Relaxed structures: Im-3 IrAs3(110) on Fm-3m NaBr(110)

1 cell of IrAs3(110) on 2 of NaBr(110), with [1-11] along [1-1-2]; the film is strained by −1.9% and −1.9% in the plane and +1.5% along its normal. The learned potential PET-MAD placed the film on the substrate, for up to three pairs of terminations. DFT then relaxed up to 6 Å on each side of the interface, with the rest of the substrate held and the rest of the film rigid, and the same atoms of each slab alone.

The interface (48 As, 18 Br, 16 Ir and 18 Na atoms), relaxed in r2SCAN+rVV10:
100
Lattice="4.165 5.8901 0 -4.165 5.8901 0 0 0 56" pbc="T T F"
Br 0.007 2.943 6.792
Br 0.007 8.833 6.792
Na -0.004 5.89 7.02
Na 4.161 5.89 7.02
Na -2.075 2.946 8.824
Na -2.075 8.836 8.824
Br -2.084 5.889 8.952
Br 2.081 5.889 8.952
Br 0.001 2.944 10.985
Na -0.003 5.889 11.036
Na 4.162 5.889 11.036
Br 0.001 8.834 10.985
Na -2.082 2.945 13.088
Na 2.082 2.945 13.088
Br -2.083 5.89 13.088
Br 2.083 5.89 13.088
Na 0 0 15.171
Br 0 2.945 15.171
Na 0 5.89 15.171
Br 0 8.835 15.171
Na -2.082 2.945 17.253
Na 2.083 2.945 17.253
Br -2.083 5.89 17.253
Br 2.083 5.89 17.253
Na -0.008 0.032 19.337
Br -0.008 2.961 19.324
Br 0.027 8.835 19.329
Na -0.003 5.876 19.352
Na -1.996 8.859 21.31
Br -2.138 5.859 21.435
Br 2.111 5.961 21.464
Na 2.006 8.848 21.5
Br 0.185 3.002 23.246
Na -0.049 5.94 23.386
Na 4.138 5.878 23.73
Br -0.309 8.872 23.711
Ir -2.509 8.159 25.311
As -1.724 5.983 25.957
As 0.844 6.328 26.157
As -0.462 2.217 26.377
As 0.766 8.668 27.34
As -1.665 8.883 27.349
Ir -2.532 5.051 28.144
As 3.739 6.348 28.106
As -0.422 3.884 28.238
Ir 1.645 5.121 28.203
As -1.712 7.072 29.158
As 0.733 7.081 29.238
As -0.446 2.176 30.008
As 0.834 10.11 30.339
As 2.455 4.216 30.354
Ir -2.53 7.998 31.261
Ir 1.636 7.999 31.262
As -3.341 5.893 32.16
As 2.435 5.889 32.155
As -0.449 7.964 32.501
As -1.666 2.983 33.38
As 0.765 2.998 33.371
Ir -2.527 5.053 34.308
Ir 1.636 5.053 34.31
As -0.443 6.268 34.262
As -0.447 9.731 34.355
As 0.776 1.229 35.241
As 2.507 7.106 35.248
As -0.444 8.037 36.117
As -1.716 4.212 36.458
As 0.835 4.217 36.464
Ir -2.529 7.999 37.358
Ir 1.635 7.998 37.357
As -1.73 5.889 38.251
As 0.824 5.893 38.256
As -0.449 2.074 38.597
As -1.666 8.873 39.476
As 0.765 8.888 39.467
Ir -2.529 5.053 40.406
Ir 1.638 5.053 40.404
As 3.722 6.268 40.358
As -0.447 3.84 40.451
As -1.658 7.106 41.343
As 0.776 7.12 41.337
As -0.444 2.146 42.213
As 2.449 4.212 42.554
As 0.835 10.107 42.56
Ir -2.53 7.998 43.453
Ir 1.636 7.999 43.454
As -3.342 5.894 44.365
As 2.446 5.883 44.352
As -0.446 7.949 44.718
As -1.685 3.043 45.541
As 0.744 3.034 45.481
Ir 1.64 4.997 46.506
Ir -2.524 5.077 46.536
As -0.414 6.239 46.466
As -0.433 9.668 46.621
As 2.552 7.093 47.304
As 0.807 1.43 47.358
As -0.443 7.9 48.389
As 0.807 3.834 48.62
As -1.617 4.274 48.708
Ir 1.734 8.034 49.224

The strained slab of Im-3 IrAs3(110) alone (48 As and 16 Ir atoms), relaxed in r2SCAN+rVV10:
64
Lattice="4.165 5.8901 0 -4.165 5.8901 0 0 0 38.4" pbc="T T F"
Ir -2.438 7.988 7.289
As -1.652 5.855 7.795
As 0.863 6.333 7.958
As -0.426 2.256 8.164
As 0.795 8.696 9.201
As -1.631 8.924 9.215
As 3.743 6.359 9.918
Ir -2.519 5.051 9.999
Ir 1.653 5.147 10.036
As -0.406 3.891 10.08
As -1.701 7.084 11.005
As 0.741 7.098 11.078
As -0.435 2.184 11.841
As 2.462 4.238 12.201
As 0.838 10.13 12.192
Ir -2.52 8.015 13.107
Ir 1.646 8.015 13.108
As -3.331 5.91 14.006
As 2.445 5.905 14.001
As -0.439 7.981 14.347
As -1.656 3 15.226
As 0.775 3.015 15.217
As -0.433 6.285 16.108
Ir -2.517 5.07 16.154
Ir 1.646 5.07 16.156
As -0.437 9.747 16.201
As 0.786 1.246 17.087
As 2.518 7.123 17.093
As -0.434 8.053 17.963
As -1.706 4.228 18.304
As 0.845 4.234 18.309
Ir -2.518 8.015 19.204
Ir 1.645 8.015 19.203
As -1.72 5.905 20.096
As 0.834 5.91 20.102
As -0.439 2.091 20.442
As -1.656 8.89 21.321
As 0.775 8.905 21.313
Ir 1.648 5.07 22.25
As 3.733 6.285 22.203
As -0.437 3.857 22.296
Ir -2.518 5.07 22.252
As -1.647 7.123 23.189
As 0.786 7.136 23.183
As -0.434 2.163 24.058
As 2.459 4.228 24.399
As 0.845 10.124 24.405
Ir -2.52 8.015 25.299
Ir 1.646 8.015 25.299
As -3.332 5.911 26.211
As 2.456 5.9 26.198
As -0.436 7.966 26.564
As 0.755 3.051 27.326
As -1.675 3.06 27.386
As -0.404 6.256 28.311
Ir 1.65 5.014 28.352
Ir -2.514 5.094 28.381
As -0.423 9.684 28.466
As 2.562 7.11 29.149
As 0.817 1.447 29.204
As -0.433 7.917 30.235
As 0.817 3.85 30.465
As -1.607 4.29 30.554
Ir 1.744 8.051 31.07

The interface (48 As, 18 Br, 16 Ir and 18 Na atoms), relaxed in r2SCAN+rVV10:
100
Lattice="4.165 5.8901 0 -4.165 5.8901 0 0 0 56" pbc="T T F"
Br 0.007 2.943 6.693
Br 0.007 8.833 6.693
Na -0.004 5.89 6.921
Na 4.161 5.89 6.921
Na -2.075 2.946 8.725
Na -2.075 8.836 8.725
Br -2.084 5.889 8.853
Br 2.081 5.889 8.853
Br 0.001 2.944 10.885
Na -0.003 5.889 10.937
Na 4.162 5.889 10.937
Br 0.001 8.834 10.885
Na -2.082 2.945 12.989
Na 2.082 2.945 12.989
Br -2.083 5.89 12.989
Br 2.083 5.89 12.989
Na 0 0 15.072
Br 0 2.945 15.072
Na 0 5.89 15.072
Br 0 8.835 15.072
Na -2.082 2.945 17.154
Na 2.083 2.945 17.154
Br -2.083 5.89 17.154
Br 2.083 5.89 17.154
Br -0.006 2.951 19.185
Br -0.006 8.826 19.23
Na -0.016 0.035 19.271
Na -0.009 5.854 19.294
Na -2.002 8.827 21.247
Na 1.989 8.818 21.269
Br -2.156 5.845 21.4
Br 2.093 5.943 21.409
Br 0.024 3.08 22.945
Na 0.004 5.95 23.5
Na 0.05 11.559 23.676
Br -0.65 8.734 23.856
Ir 1.115 2.533 25.251
As -1.115 1.91 25.719
As -2.002 4.409 26.169
As 0.414 4.635 26.158
As -2.153 7.546 27.264
As 0.342 7.561 27.272
As 3.24 6.088 27.37
Ir -3.009 5.422 28.225
Ir 1.173 5.465 28.327
As 1.958 3.318 29.116
As 0.337 9.176 29.111
As -0.93 5.384 29.498
As -3.87 6.302 30.388
As 2.023 6.303 30.434
Ir 1.153 2.477 31.3
As -0.926 3.692 31.252
As -0.931 7.155 31.345
Ir 1.154 8.368 31.299
As 2.024 4.53 32.238
As 0.292 10.434 32.232
As -0.928 5.461 33.107
As 1.965 7.526 33.448
As 0.351 1.641 33.454
Ir -3.012 5.423 34.348
Ir 1.151 5.422 34.348
As -2.214 3.313 35.241
As 0.34 3.318 35.246
As 3.232 5.388 35.587
As -2.15 6.297 36.466
As 0.281 6.313 36.458
As -0.926 9.583 37.348
Ir 1.154 2.478 37.394
As 3.234 7.155 37.441
Ir 1.153 8.367 37.396
As -2.141 4.53 38.334
As 0.292 4.544 38.327
As 3.237 5.461 39.203
As -2.2 7.526 39.544
As 0.351 7.531 39.55
Ir -3.014 5.422 40.443
Ir 1.153 5.423 40.444
As 1.951 3.313 41.337
As 0.34 9.208 41.342
As -0.933 5.388 41.683
As 0.281 0.423 42.553
As 2.015 6.297 42.562
As -0.926 3.692 43.444
Ir 1.153 2.477 43.492
As -0.931 7.155 43.537
Ir 1.154 8.368 43.49
As 2.038 4.526 44.406
As 0.304 10.436 44.414
As -0.915 5.458 45.285
As 0.312 1.667 45.642
As 1.959 7.516 45.636
Ir 1.169 5.374 46.507
Ir -3 5.466 46.517
As -2.128 3.384 47.397
As 0.379 3.236 47.509
As 3.255 5.042 47.683
As 0.187 6.373 48.482
As -2.142 6.725 48.552
Ir 1.164 8.288 49.328
As -0.98 9.202 49.325

The strained slab of Im-3 IrAs3(110) alone (48 As and 16 Ir atoms), relaxed in r2SCAN+rVV10:
64
Lattice="4.165 5.8901 0 -4.165 5.8901 0 0 0 38.4" pbc="T T F"
Ir 1.207 2.645 7.241
As -0.967 1.889 7.359
As 0.375 4.698 7.91
As -2.021 4.298 8.015
As 3.265 6.088 9.102
As -2.12 7.522 9.138
As 0.377 7.638 9.052
Ir -3.008 5.425 10.059
Ir 1.186 5.539 10.09
As 1.947 3.369 10.921
As 0.325 9.211 10.927
As -0.912 5.416 11.297
As 0.298 0.446 12.194
As 2.029 6.341 12.226
Ir 1.158 2.515 13.103
As -0.921 3.73 13.055
As -0.925 7.193 13.148
Ir 1.16 8.406 13.101
As 2.029 4.568 14.041
As 0.298 10.472 14.034
As -0.922 5.499 14.91
As 0.357 1.679 15.257
As 1.971 7.564 15.251
Ir -3.007 5.461 16.151
Ir 1.157 5.46 16.15
As -2.208 3.351 17.044
As 0.346 3.355 17.049
As 3.238 5.426 17.39
As -2.144 6.335 18.269
As 0.287 6.351 18.26
Ir 1.16 2.516 19.197
As 3.24 7.193 19.244
Ir 1.158 8.405 19.199
As -0.921 9.62 19.151
As -2.135 4.568 20.137
As 0.298 4.582 20.13
As 3.243 5.499 21.006
As -2.194 7.564 21.347
As 0.357 7.569 21.353
Ir -3.008 5.46 22.246
Ir 1.158 5.461 22.247
As 1.957 3.351 23.14
As 0.346 9.246 23.145
As -0.927 5.426 23.486
As 0.287 0.46 24.356
As 2.021 6.335 24.364
As -0.921 3.73 25.247
Ir 1.158 2.515 25.295
As -0.925 7.193 25.34
Ir 1.16 8.406 25.293
As 2.044 4.564 26.209
As 0.309 10.474 26.217
As -0.91 5.495 27.088
As 0.318 1.705 27.445
As 1.964 7.554 27.439
Ir 1.174 5.412 28.31
Ir -2.994 5.504 28.32
As -2.122 3.422 29.2
As 0.385 3.274 29.312
As 3.261 5.079 29.486
As 0.193 6.411 30.285
As -2.137 6.762 30.354
Ir 1.169 8.326 31.131
As -0.974 9.24 31.128
